Relaxed structures from a DFT study of an O vacancy holding one H in amorphous In-Zn oxide (In:Zn = 5:1)

They can include metastable forms and reference structures, such as a clean host or a free molecule. Learned potentials proposed many of the starting structures, and made any amorphous part.

A periodic cell (HIn60O101Zn12, charge +1), relaxed in r2SCAN:
174
Lattice="13.2524 0 0 0 13.2524 0 0 0 13.2524" pbc="T T T"
O 4.273 2.294 0.142
O 1.74 6.841 0.133
In 10.728 7.008 0.094
In 6.716 9.678 0.051
O 12.326 5.671 0.221
In 7.463 6.472 0.317
O 4.626 9.88 0.274
Zn 4.231 11.734 0.367
O 6.417 4.687 0.527
In 10 11.487 0.606
O 8.825 0.045 0.733
O 11.407 2.885 0.706
O 5.996 12.719 0.773
O 1.758 4.036 0.876
Zn 9.782 4.355 1.088
O 1.48 9.269 1.306
O 11.599 10.282 1.31
O 8.226 10.581 1.315
O 3.045 12.971 1.335
O 6.817 8.096 1.407
In 0.064 7.708 1.479
In 10.13 1.384 1.704
In 1.707 2.082 1.737
In 4.823 1.038 1.755
In 12.7 4.423 1.844
In 2.496 5.739 1.804
In 12.934 11.895 1.761
O 8.5 5.769 2.071
O 11.262 7.603 2.058
O 11.034 12.768 2.119
O 8.853 2.995 2.199
O 3.568 7.54 2.26
In 7.054 4.13 2.435
In 7.238 12.041 2.46
O 0.59 0.445 2.552
Zn 10.588 9.422 2.673
O 0.584 6.104 2.785
O 10.919 4.733 2.897
O 6.014 2.379 2.978
Zn 7.465 8.675 3.039
O 3.263 1.788 3.105
O 0.484 3.184 3.13
In 2.469 9.377 3.15
O 0.883 11.093 3.319
In 2.432 12.772 3.363
In 9.986 6.553 3.479
O 5.588 13.007 3.501
O 8.415 0.032 3.614
O 3.583 11.022 3.64
O 10.952 1.674 3.744
O 3.131 4.975 3.671
O 9.262 8.508 3.849
O 5.83 4.882 3.977
O 6.868 10.425 3.964
In 4.458 6.871 4.097
In 4.374 3.26 4.193
In 9.833 3.409 4.201
O 10.908 10.618 4.234
In 13.024 1.45 4.252
H 0.025 8.796 4.261
In 10.32 12.804 4.258
Zn 1.222 4.561 4.357
O 6.47 7.549 4.428
In 6.856 1.111 4.657
O 2.809 8.275 4.93
In 5.216 11.368 4.88
O 8.904 5.428 4.972
In 12.86 10.934 4.964
O 1.757 0.557 5.149
O 8.302 2.489 5.333
O 11.278 7.133 5.251
O 12.269 12.968 5.268
In 0.173 7.489 5.463
Zn 7.006 9.072 5.511
In 6.911 5.708 5.592
O 0.306 2.937 5.677
O 5.155 1.83 5.821
In 10.405 9.109 5.758
O 1.137 5.749 5.881
O 10.706 3.893 6.109
O 3.381 3.775 6.172
O 4.827 6.292 6.177
O 1.25 10.537 6.208
O 6.461 12.665 6.193
O 9.684 12.809 6.272
O 5.3 9.495 6.447
O 3.814 11.748 6.477
In 2.038 2.246 6.569
O 8.538 9.671 6.621
In 10.101 5.84 6.706
In 3.135 9.567 6.684
In 1.864 12.466 6.742
O 11.712 10.526 6.818
In 2.92 5.911 6.902
In 8.137 11.743 6.949
In 9.063 2.817 7.234
O 6.818 4.224 7.246
O 7.545 6.936 7.24
In 12.293 3.291 7.306
In 5.034 3.268 7.407
In 11.468 12.858 7.354
In 4.887 0.109 7.484
O 0.178 8.166 7.471
O 10.503 7.646 7.726
In 5.511 7.758 7.699
O 2.789 0.778 7.854
O 11.09 1.705 7.86
O 3.317 7.79 7.918
In 0.093 10.213 8.145
O 0.222 12.626 8.057
O 0.814 2.696 8.367
O 9.382 4.658 8.405
O 12.529 5.065 8.38
In 8.649 8.362 8.431
O 3.027 4.836 8.698
O 2.161 10.146 8.709
O 8.537 1.639 8.779
O 5.347 1.784 8.813
In 12.327 7.089 8.831
O 7.697 11.765 8.911
In 7.335 5.328 9.015
O 6.729 8.884 9.127
O 5.535 6.376 9.321
In 1.095 4.555 9.372
O 4.675 12.365 9.385
O 10.88 12.494 9.36
In 1.105 0.944 9.486
In 6.111 10.809 9.812
In 10.336 1.377 9.913
Zn 7.113 2.126 9.858
In 2.518 8.312 9.858
O 8.655 6.679 10.007
O 0.997 6.771 9.96
O 9.486 9.501 10.02
O 12.656 10.079 10.126
Zn 4.035 5.575 10.235
O 4.455 9.665 10.258
In 2.966 11.182 10.443
In 9.208 11.612 10.359
In 4.383 0.835 10.645
O 2.629 1.895 10.604
O 7.046 3.94 10.597
In 10.005 5.14 10.578
O 1.284 12.469 10.623
O 12.444 1.054 10.739
Zn 5.479 7.946 10.654
O 11.498 6.759 10.764
O 10.8 3.266 10.885
In 12.453 12.13 10.92
O 8.99 0.286 11.174
Zn 8.463 8.196 11.19
O 3.705 7.269 11.296
In 11.202 9.181 11.302
O 0.65 4.181 11.385
O 6.219 1.415 11.503
O 4.027 4.351 11.612
O 2.083 9.55 11.644
O 7.205 11.127 11.69
In 0.296 6.341 11.895
O 10.738 11.256 11.908
O 3.613 12.551 11.943
In 12.461 2.674 12.109
O 6.793 7.895 12.055
In 2.506 3.172 12.296
In 5.751 3.454 12.266
In 7.389 13.197 12.469
Zn 1.796 13.126 12.617
O 9.364 5.5 12.733
O 12.674 8.309 12.684
O 9.663 8.586 12.661
Zn 0.586 9.956 12.78
O 1.03 1.675 13.01
O 0.258 11.858 13.002
In 3.198 8.4 13.119

A periodic cell (HIn60O101Zn12, charge +1), relaxed in HSE06:
174
Lattice="13.2524 0 0 0 13.2524 0 0 0 13.2524" pbc="T T T"
In 6.721 9.681 0.039
O 4.311 2.28 0.108
O 1.748 6.844 0.131
In 10.761 7.018 0.061
O 12.356 5.691 0.254
In 7.471 6.478 0.328
O 4.63 9.866 0.274
Zn 4.253 11.736 0.36
O 6.454 4.677 0.503
In 9.989 11.553 0.602
O 8.881 0.124 0.674
O 11.433 2.898 0.707
O 6.014 12.74 0.775
O 1.842 4.027 0.869
Zn 9.762 4.383 1.116
O 1.463 9.239 1.34
O 11.559 10.335 1.282
O 8.206 10.653 1.271
O 3.062 12.974 1.334
O 6.87 8.12 1.391
In 0.075 7.665 1.473
In 4.819 1.047 1.737
In 10.155 1.421 1.706
In 1.697 2.106 1.742
In 2.518 5.733 1.797
In 12.915 11.909 1.764
In 12.673 4.426 1.864
O 11.271 7.601 2.044
O 8.477 5.772 2.091
O 11.036 12.805 2.129
O 8.863 3.007 2.224
O 3.578 7.517 2.257
In 7.048 4.128 2.422
O 0.589 0.462 2.549
In 7.211 12.027 2.475
Zn 10.604 9.424 2.647
O 0.602 6.067 2.76
O 6.019 2.377 2.943
O 10.906 4.754 2.915
O 3.266 1.807 3.078
O 0.478 3.199 3.128
Zn 7.439 8.664 3.061
In 2.474 9.392 3.152
O 0.855 11.105 3.316
In 2.413 12.787 3.34
In 9.969 6.571 3.479
O 5.596 13.013 3.495
O 3.56 11.055 3.632
O 8.411 13.251 3.616
O 3.153 4.977 3.675
O 10.959 1.695 3.751
O 9.263 8.524 3.823
O 5.851 4.863 3.982
O 6.821 10.422 3.97
In 4.44 6.891 4.111
In 4.384 3.262 4.172
In 9.834 3.422 4.216
O 10.931 10.623 4.216
In 13.028 1.457 4.252
Zn 1.237 4.613 4.328
H 0.085 8.752 4.314
In 10.326 12.816 4.252
O 6.45 7.554 4.439
In 6.872 1.121 4.622
O 2.912 8.341 4.905
In 5.19 11.401 4.865
O 8.898 5.445 4.981
In 12.865 10.944 4.975
O 1.762 0.557 5.14
O 8.331 2.463 5.343
O 11.231 7.172 5.273
O 12.265 12.976 5.264
Zn 6.963 9.086 5.535
In 6.9 5.724 5.588
In 0.092 7.487 5.559
O 5.18 1.847 5.731
O 0.311 2.923 5.684
In 10.378 9.15 5.721
O 1.166 5.795 5.863
O 10.707 3.915 6.118
O 3.402 3.75 6.215
O 4.816 6.296 6.176
O 1.252 10.529 6.222
O 6.442 12.665 6.199
O 9.7 12.749 6.263
O 5.305 9.497 6.519
O 3.805 11.736 6.473
In 2.038 2.247 6.579
O 8.538 9.674 6.618
In 10.062 5.844 6.721
In 3.146 9.563 6.696
In 1.856 12.464 6.72
O 11.725 10.505 6.801
In 2.93 5.89 6.919
In 8.121 11.747 6.939
In 9.084 2.822 7.235
O 6.821 4.243 7.235
O 7.533 6.945 7.241
In 5.106 3.198 7.334
In 12.298 3.288 7.297
In 11.47 12.866 7.349
In 4.876 0.051 7.511
O 0.13 8.156 7.539
In 5.504 7.745 7.721
O 2.787 0.761 7.831
O 10.485 7.599 7.773
O 11.098 1.708 7.852
O 3.308 7.788 7.919
O 0.223 12.623 8.037
In 0.083 10.209 8.155
O 0.811 2.683 8.375
O 9.367 4.646 8.406
O 12.537 5.059 8.362
In 8.647 8.36 8.431
O 2.948 4.89 8.728
O 2.142 10.123 8.728
O 8.555 1.646 8.763
O 5.356 1.742 8.765
In 12.286 7.062 8.883
O 7.689 11.723 8.893
In 7.327 5.317 9.017
O 6.74 8.864 9.153
O 5.534 6.363 9.324
O 10.882 12.509 9.35
In 1.054 4.55 9.387
O 4.675 12.344 9.402
In 1.118 0.933 9.481
Zn 7.116 2.094 9.845
In 6.112 10.785 9.822
In 10.334 1.375 9.908
In 2.503 8.295 9.857
O 8.648 6.647 10.015
O 0.965 6.784 9.991
O 9.491 9.503 10.019
O 12.628 10.109 10.13
Zn 4.018 5.572 10.233
O 4.451 9.66 10.253
In 9.207 11.616 10.327
In 2.954 11.159 10.451
O 2.643 1.854 10.615
O 7.052 3.915 10.58
In 9.983 5.114 10.599
O 1.278 12.463 10.613
In 4.39 0.804 10.658
O 12.446 1.055 10.744
Zn 5.479 7.933 10.665
O 11.493 6.679 10.805
O 10.788 3.248 10.899
In 12.452 12.146 10.918
O 8.954 0.275 11.123
Zn 8.471 8.176 11.179
O 3.696 7.272 11.293
In 11.19 9.247 11.336
O 0.648 4.169 11.395
O 6.217 1.392 11.486
O 4.043 4.321 11.587
O 2.08 9.54 11.654
O 7.186 11.132 11.687
In 0.303 6.329 11.909
O 10.723 11.301 11.902
O 3.602 12.526 11.937
In 12.468 2.669 12.107
O 6.803 7.891 12.064
In 5.767 3.45 12.246
In 2.535 3.151 12.292
In 7.4 13.195 12.467
O 9.676 8.576 12.643
Zn 1.795 13.127 12.622
O 12.662 8.312 12.681
O 9.375 5.518 12.761
Zn 0.594 9.95 12.809
O 1.042 1.688 13.017
O 0.261 11.857 13.017
In 3.199 8.398 13.107

A periodic cell (HIn60O101Zn12, net moment 1 μB), relaxed in r2SCAN:
174
Lattice="13.2524 0 0 0 13.2524 0 0 0 13.2524" pbc="T T T"
O 12.201 5.44 0.033
O 4.328 2.272 0.11
In 6.733 9.674 0.093
O 4.655 9.899 0.124
O 1.698 6.888 0.178
In 10.769 6.976 0.178
In 7.47 6.506 0.378
Zn 4.194 11.731 0.358
O 6.394 4.721 0.528
O 11.361 2.812 0.682
In 10.04 11.366 0.741
O 1.878 4.012 0.831
O 5.955 12.702 0.756
O 8.73 13.19 0.819
Zn 9.72 4.328 1.074
O 1.653 9.471 1.095
O 3.001 13.013 1.275
O 8.223 10.528 1.382
O 6.817 8.121 1.494
O 11.722 10.216 1.478
In 10.082 1.352 1.646
In 0.15 7.895 1.625
In 4.804 1.049 1.747
In 1.693 2.087 1.714
In 12.624 4.407 1.802
In 2.48 5.736 1.8
In 12.973 11.912 1.77
O 11.057 12.781 2.028
O 8.762 2.958 2.144
O 8.473 5.782 2.123
O 11.319 7.523 2.106
O 3.552 7.552 2.258
In 7.013 4.17 2.448
In 7.289 12.114 2.409
O 0.582 0.456 2.552
O 0.531 5.966 2.679
O 10.83 4.65 2.818
O 5.944 2.44 3
Zn 10.89 9.379 2.982
O 3.232 1.777 3.112
O 0.446 3.172 3.072
Zn 7.618 8.726 3.072
In 2.407 9.414 3.133
H 0.814 8.37 3.334
O 3.619 11.06 3.419
O 0.869 11.153 3.443
In 2.423 12.803 3.359
O 5.586 13.056 3.445
In 10.039 6.486 3.541
O 8.348 0.139 3.625
O 10.906 1.697 3.679
O 3.093 5.001 3.679
O 5.78 4.96 3.975
O 9.387 8.463 3.988
O 6.905 10.471 3.975
In 4.515 6.964 4.07
In 12.988 1.495 4.223
In 4.313 3.315 4.184
In 9.737 3.386 4.176
Zn 1.15 4.625 4.293
O 10.645 10.929 4.314
In 10.219 12.975 4.341
O 6.527 7.618 4.466
In 6.777 1.156 4.663
O 12.266 9.012 4.743
In 5.202 11.406 4.734
O 8.84 5.346 4.973
O 3.041 8.485 4.965
In 12.71 11.072 4.997
O 1.712 0.512 5.171
O 11.375 6.447 5.248
O 12.182 13.124 5.339
O 8.222 2.491 5.363
Zn 7.015 9.149 5.545
O 0.329 2.993 5.635
In 6.889 5.737 5.608
In 13.184 7.4 5.571
O 5.067 1.822 5.835
O 1.204 5.858 5.811
In 10.409 9.258 5.818
O 10.652 3.703 6.097
O 3.343 3.789 6.175
O 4.832 6.387 6.182
O 6.404 12.662 6.163
O 3.744 11.717 6.272
O 9.577 13.063 6.391
In 2.034 2.197 6.522
In 10.078 5.717 6.709
In 3.332 9.586 6.729
O 5.456 9.561 6.687
O 8.536 9.758 6.688
In 1.789 12.361 6.772
In 2.94 5.938 6.871
O 11.676 10.744 6.946
In 8.103 11.827 6.981
In 9.126 2.659 7.233
In 12.313 3.302 7.271
O 6.716 4.271 7.258
O 7.561 6.938 7.282
In 4.822 0.104 7.414
In 4.97 3.275 7.432
In 11.407 12.94 7.426
O 0.146 8.289 7.546
O 10.516 7.689 7.567
O 2.757 0.703 7.814
In 5.563 7.753 7.781
O 11.133 1.751 7.993
O 3.296 7.813 7.964
O 0.167 12.695 8.071
O 2.077 10.529 8.243
O 0.839 2.701 8.336
O 12.575 5.1 8.309
In 13.209 10.298 8.293
O 9.379 4.597 8.397
In 8.698 8.366 8.429
O 3.052 4.875 8.685
O 8.542 1.587 8.827
O 5.325 1.76 8.795
In 12.308 7.1 8.828
In 7.366 5.303 9.004
O 7.706 11.768 8.956
O 6.807 8.845 9.28
O 4.668 12.33 9.311
In 1.114 4.559 9.352
O 5.571 6.376 9.372
In 1.067 0.944 9.483
O 10.879 12.498 9.454
Zn 7.084 2.124 9.829
In 6.1 10.781 9.789
In 2.567 8.189 9.9
In 10.327 1.394 10.004
O 0.993 6.742 9.992
O 8.688 6.675 9.989
O 9.539 9.487 10.034
O 4.358 9.616 9.981
Zn 4.08 5.551 10.24
O 12.677 10.108 10.271
In 2.935 11.188 10.299
In 9.205 11.592 10.424
In 4.392 0.799 10.615
O 2.63 1.848 10.578
O 7.099 3.925 10.604
In 9.993 5.155 10.645
O 1.255 12.438 10.591
O 11.49 6.802 10.734
Zn 5.506 7.944 10.706
O 12.446 1.081 10.786
O 10.802 3.296 10.911
In 12.412 12.178 11.043
Zn 8.466 8.184 11.189
O 9.031 0.273 11.273
O 0.701 4.17 11.36
O 3.769 7.248 11.378
In 11.198 9.141 11.369
O 6.228 1.383 11.473
O 4.08 4.253 11.524
O 2.069 9.53 11.459
O 7.194 11.105 11.681
In 0.288 6.324 11.947
O 3.611 12.49 11.87
O 10.715 11.206 12.013
In 12.476 2.731 12.13
O 6.816 7.897 12.106
In 2.543 3.134 12.265
In 5.803 3.438 12.271
In 7.371 13.167 12.477
Zn 1.819 13.112 12.602
O 9.659 8.524 12.7
Zn 0.621 9.959 12.679
O 9.33 5.522 12.764
O 12.67 8.269 12.763
O 1.041 1.671 12.987
O 0.245 11.861 12.987
In 3.185 8.438 13.145

A periodic cell (HIn60O101Zn12, net moment 1 μB), relaxed in HSE06:
174
Lattice="13.2524 0 0 0 13.2524 0 0 0 13.2524" pbc="T T T"
O 4.363 2.261 0.08
O 12.215 5.472 0.068
In 6.735 9.668 0.088
O 4.66 9.878 0.14
O 1.71 6.884 0.189
In 10.789 7.007 0.18
Zn 4.213 11.73 0.338
In 7.481 6.507 0.392
O 6.437 4.706 0.507
O 11.373 2.824 0.682
In 10.024 11.421 0.72
O 5.962 12.719 0.742
O 1.965 4.004 0.831
O 8.736 13.248 0.795
Zn 9.701 4.355 1.104
O 1.669 9.444 1.096
O 8.206 10.589 1.334
O 3.009 13.011 1.261
O 6.876 8.137 1.488
O 11.664 10.264 1.458
In 0.182 7.857 1.629
In 4.795 1.054 1.722
In 10.086 1.384 1.652
In 1.678 2.115 1.72
In 12.598 4.42 1.822
In 2.505 5.723 1.808
In 12.939 11.932 1.76
O 11.047 12.818 2.01
O 8.462 5.784 2.144
O 11.342 7.527 2.11
O 8.768 2.971 2.176
O 3.555 7.517 2.295
In 7.005 4.176 2.444
In 7.288 12.131 2.389
O 0.57 0.476 2.541
O 0.553 5.947 2.662
O 10.819 4.664 2.835
O 5.945 2.443 2.966
Zn 10.903 9.384 2.972
O 3.233 1.779 3.08
O 0.428 3.184 3.068
Zn 7.596 8.712 3.111
In 2.406 9.428 3.133
H 0.815 8.384 3.329
In 2.388 12.819 3.328
O 3.583 11.097 3.419
O 0.835 11.168 3.405
O 5.61 13.068 3.414
O 8.358 0.108 3.629
In 10.046 6.498 3.556
O 10.906 1.704 3.688
O 3.098 4.963 3.688
O 5.793 4.946 3.988
O 9.4 8.468 3.989
O 6.863 10.47 3.981
In 4.497 6.979 4.105
In 12.99 1.5 4.225
In 4.322 3.299 4.166
In 9.741 3.391 4.192
Zn 1.158 4.65 4.291
O 10.675 10.938 4.309
In 10.231 12.977 4.343
O 6.505 7.627 4.49
In 6.802 1.164 4.624
In 5.178 11.452 4.694
O 12.268 9.007 4.784
O 8.841 5.358 4.987
O 3.096 8.548 4.952
In 12.73 11.07 4.999
O 1.722 0.525 5.157
O 11.383 6.417 5.254
O 12.188 13.127 5.327
O 8.248 2.467 5.373
O 0.338 2.985 5.645
In 6.888 5.759 5.606
In 13.143 7.395 5.646
Zn 6.963 9.179 5.574
O 5.093 1.827 5.74
O 1.238 5.911 5.793
In 10.4 9.305 5.809
O 10.659 3.705 6.103
O 3.369 3.759 6.236
O 4.812 6.387 6.188
O 6.394 12.666 6.16
O 3.755 11.706 6.268
O 9.597 13.007 6.387
In 2.032 2.196 6.538
In 10.076 5.716 6.71
In 3.346 9.586 6.745
O 8.535 9.769 6.685
In 1.782 12.355 6.738
O 5.454 9.54 6.772
In 2.942 5.91 6.9
O 11.695 10.751 6.948
In 8.089 11.835 6.979
In 9.143 2.679 7.238
O 6.726 4.293 7.248
In 5.063 3.193 7.343
In 12.318 3.293 7.269
O 7.534 6.947 7.293
In 4.814 0.044 7.425
In 11.421 12.939 7.421
O 10.497 7.678 7.562
O 0.106 8.275 7.598
O 2.766 0.687 7.784
In 5.551 7.729 7.812
O 11.139 1.749 7.985
O 3.284 7.814 7.973
O 0.181 12.716 8.056
O 2.074 10.52 8.242
O 12.565 5.102 8.294
In 13.215 10.297 8.292
O 0.834 2.697 8.352
O 9.37 4.601 8.379
In 8.69 8.366 8.419
O 5.339 1.714 8.743
O 2.949 4.951 8.733
O 8.562 1.602 8.816
In 12.273 7.088 8.863
O 7.696 11.734 8.944
In 7.366 5.295 9.008
O 6.819 8.822 9.317
O 4.67 12.306 9.32
In 1.056 4.562 9.378
O 5.569 6.355 9.385
O 10.884 12.509 9.447
In 1.074 0.932 9.479
Zn 7.087 2.096 9.818
In 6.1 10.753 9.796
In 2.557 8.166 9.903
In 10.33 1.39 9.997
O 8.689 6.645 9.992
O 0.952 6.759 10.032
O 9.543 9.485 10.022
O 4.356 9.61 10.003
Zn 4.058 5.54 10.24
O 12.653 10.122 10.26
In 2.925 11.171 10.298
In 9.21 11.591 10.392
In 4.396 0.77 10.61
O 2.639 1.806 10.588
O 7.096 3.902 10.587
O 1.248 12.429 10.581
In 9.986 5.151 10.679
O 11.471 6.778 10.75
Zn 5.506 7.92 10.727
O 12.442 1.078 10.796
O 10.794 3.292 10.917
In 12.413 12.18 11.037
O 9.012 0.258 11.235
Zn 8.463 8.17 11.173
O 6.221 1.358 11.45
O 0.688 4.161 11.379
O 3.755 7.245 11.381
In 11.19 9.171 11.377
O 2.058 9.518 11.448
O 4.09 4.226 11.508
O 7.178 11.102 11.676
O 3.602 12.469 11.855
In 0.293 6.325 11.972
O 10.705 11.229 11.998
In 12.474 2.72 12.131
O 6.825 7.886 12.123
In 2.565 3.114 12.261
In 5.812 3.435 12.253
In 7.374 13.158 12.461
Zn 1.822 13.115 12.611
O 9.67 8.518 12.675
Zn 0.623 9.958 12.696
O 9.347 5.547 12.791
O 12.666 8.275 12.768
O 1.05 1.688 12.995
O 0.24 11.862 12.989
In 3.175 8.446 13.121

A periodic cell (HIn60O101Zn12, charge -1), relaxed in r2SCAN:
174
Lattice="13.2524 0 0 0 13.2524 0 0 0 13.2524" pbc="T T T"
In 6.905 9.677 0.016
O 12.314 5.533 0.095
In 10.842 7.012 0.064
O 4.86 9.851 0.057
O 1.898 6.978 0.169
In 7.514 6.449 0.288
O 6.449 4.649 0.457
Zn 3.775 11.337 0.564
In 10.072 11.521 0.618
O 8.994 0.092 0.66
O 11.437 2.889 0.693
O 6.14 12.761 0.78
O 1.876 4.059 0.875
O 2.279 9.928 0.969
Zn 9.785 4.374 1.082
O 6.931 8.094 1.37
O 11.599 10.265 1.395
O 8.34 10.58 1.38
O 3.129 12.883 1.49
In 4.827 0.934 1.692
In 10.223 1.407 1.688
In 1.68 2.106 1.74
In 12.68 4.449 1.832
In 2.421 5.839 1.842
In 12.952 11.914 1.752
In 13.218 8.054 1.929
O 8.457 5.724 2.09
O 11.126 7.596 2.058
O 8.881 2.971 2.164
O 11.08 12.782 2.155
In 7.064 4.077 2.374
O 3.595 7.553 2.4
In 7.195 11.979 2.481
O 0.621 0.44 2.558
Zn 10.421 9.47 2.689
O 6.019 2.334 2.847
O 0.519 6.004 2.837
O 10.893 4.733 2.874
O 3.292 1.833 2.995
Zn 7.441 8.651 3.049
O 0.445 3.169 3.115
In 2.333 9.315 3.051
O 0.835 11.092 3.302
In 2.426 12.704 3.428
In 9.961 6.547 3.494
O 5.539 12.942 3.523
O 8.381 13.245 3.602
O 3.112 4.974 3.68
O 10.96 1.678 3.75
O 5.857 4.862 3.936
O 9.221 8.488 3.93
O 3.447 10.886 3.911
O 6.824 10.398 3.963
In 4.367 3.26 4.094
In 4.519 6.754 4.064
In 9.828 3.408 4.176
In 13.039 1.442 4.256
Zn 1.151 4.611 4.338
O 10.786 10.668 4.263
In 10.296 12.826 4.265
O 6.493 7.528 4.418
In 6.839 1.096 4.595
H 12.85 8.97 4.646
In 12.799 10.913 4.946
O 8.94 5.412 4.994
O 2.396 8.242 5.021
In 5.187 11.356 4.955
O 1.805 0.594 5.147
O 8.305 2.469 5.291
O 11.315 7.1 5.261
O 12.268 12.971 5.262
In 0.301 7.555 5.54
Zn 7.027 9.063 5.513
O 5.17 1.919 5.599
In 6.956 5.721 5.564
O 0.323 2.921 5.686
In 10.427 9.099 5.783
O 1.082 5.697 5.952
O 10.738 3.864 6.078
O 4.828 6.295 6.136
O 3.426 3.798 6.212
O 1.194 10.632 6.221
O 5.229 9.458 6.335
O 6.407 12.696 6.255
O 9.659 12.89 6.285
In 2.067 2.301 6.598
In 3.049 9.579 6.612
O 8.529 9.718 6.624
O 3.821 11.751 6.628
In 10.22 5.835 6.695
In 1.867 12.515 6.753
In 2.922 5.888 6.874
O 11.664 10.581 6.855
In 8.127 11.793 6.955
In 9.079 2.835 7.191
In 5.168 3.202 7.241
O 6.913 4.235 7.17
O 7.51 6.998 7.204
In 12.318 3.317 7.308
In 11.468 12.879 7.339
O 0.196 8.209 7.562
In 4.875 0.026 7.712
O 10.49 7.695 7.705
In 5.485 7.786 7.668
O 2.79 0.818 7.873
O 11.132 1.726 7.86
O 3.31 7.802 7.86
In 0.081 10.277 8.142
O 0.221 12.703 8.058
O 0.828 2.772 8.4
O 9.412 4.683 8.363
O 12.419 5.133 8.385
In 8.635 8.395 8.418
O 8.582 1.649 8.733
O 5.434 1.797 8.687
O 2.915 4.952 8.731
O 2.16 10.177 8.665
In 12.281 7.179 8.893
O 7.665 11.784 8.919
In 7.358 5.337 8.954
O 6.714 8.913 9.099
O 5.549 6.357 9.256
O 10.888 12.512 9.347
In 1.002 4.668 9.386
In 1.141 0.988 9.486
O 4.689 12.439 9.662
Zn 7.099 2.072 9.767
In 2.485 8.297 9.764
In 10.364 1.406 9.894
In 6.128 10.819 9.908
O 8.659 6.682 9.964
O 0.924 6.816 10.032
O 9.507 9.502 10.018
O 12.628 10.105 10.1
Zn 4.05 5.556 10.19
O 4.458 9.67 10.21
In 9.222 11.615 10.342
In 2.945 11.166 10.433
O 7.093 3.92 10.506
In 10.027 5.175 10.558
Zn 5.521 7.942 10.606
O 1.265 12.479 10.588
O 12.461 1.091 10.75
O 2.672 1.824 10.667
O 11.436 6.856 10.8
O 10.822 3.307 10.855
In 12.442 12.144 10.896
O 9.029 0.308 11.125
In 4.356 0.752 11.192
O 3.731 7.268 11.179
Zn 8.541 8.163 11.185
In 11.244 9.209 11.349
O 0.698 4.214 11.399
O 6.329 1.406 11.463
O 2.039 9.493 11.501
O 4.077 4.364 11.609
O 7.351 11.142 11.687
O 10.745 11.267 11.907
In 0.42 6.451 12.044
O 6.845 7.864 12.011
In 12.474 2.748 12.094
O 3.432 12.372 12.132
In 5.819 3.451 12.161
In 2.513 3.212 12.266
Zn 1.651 13.14 12.546
In 7.496 13.23 12.492
O 9.391 5.524 12.733
O 9.689 8.58 12.681
O 12.716 8.343 12.778
Zn 0.748 9.927 12.885
O 1.023 1.697 13.019
In 3.341 8.465 12.953
O 0.191 11.838 12.975
O 4.303 2.054 13.129
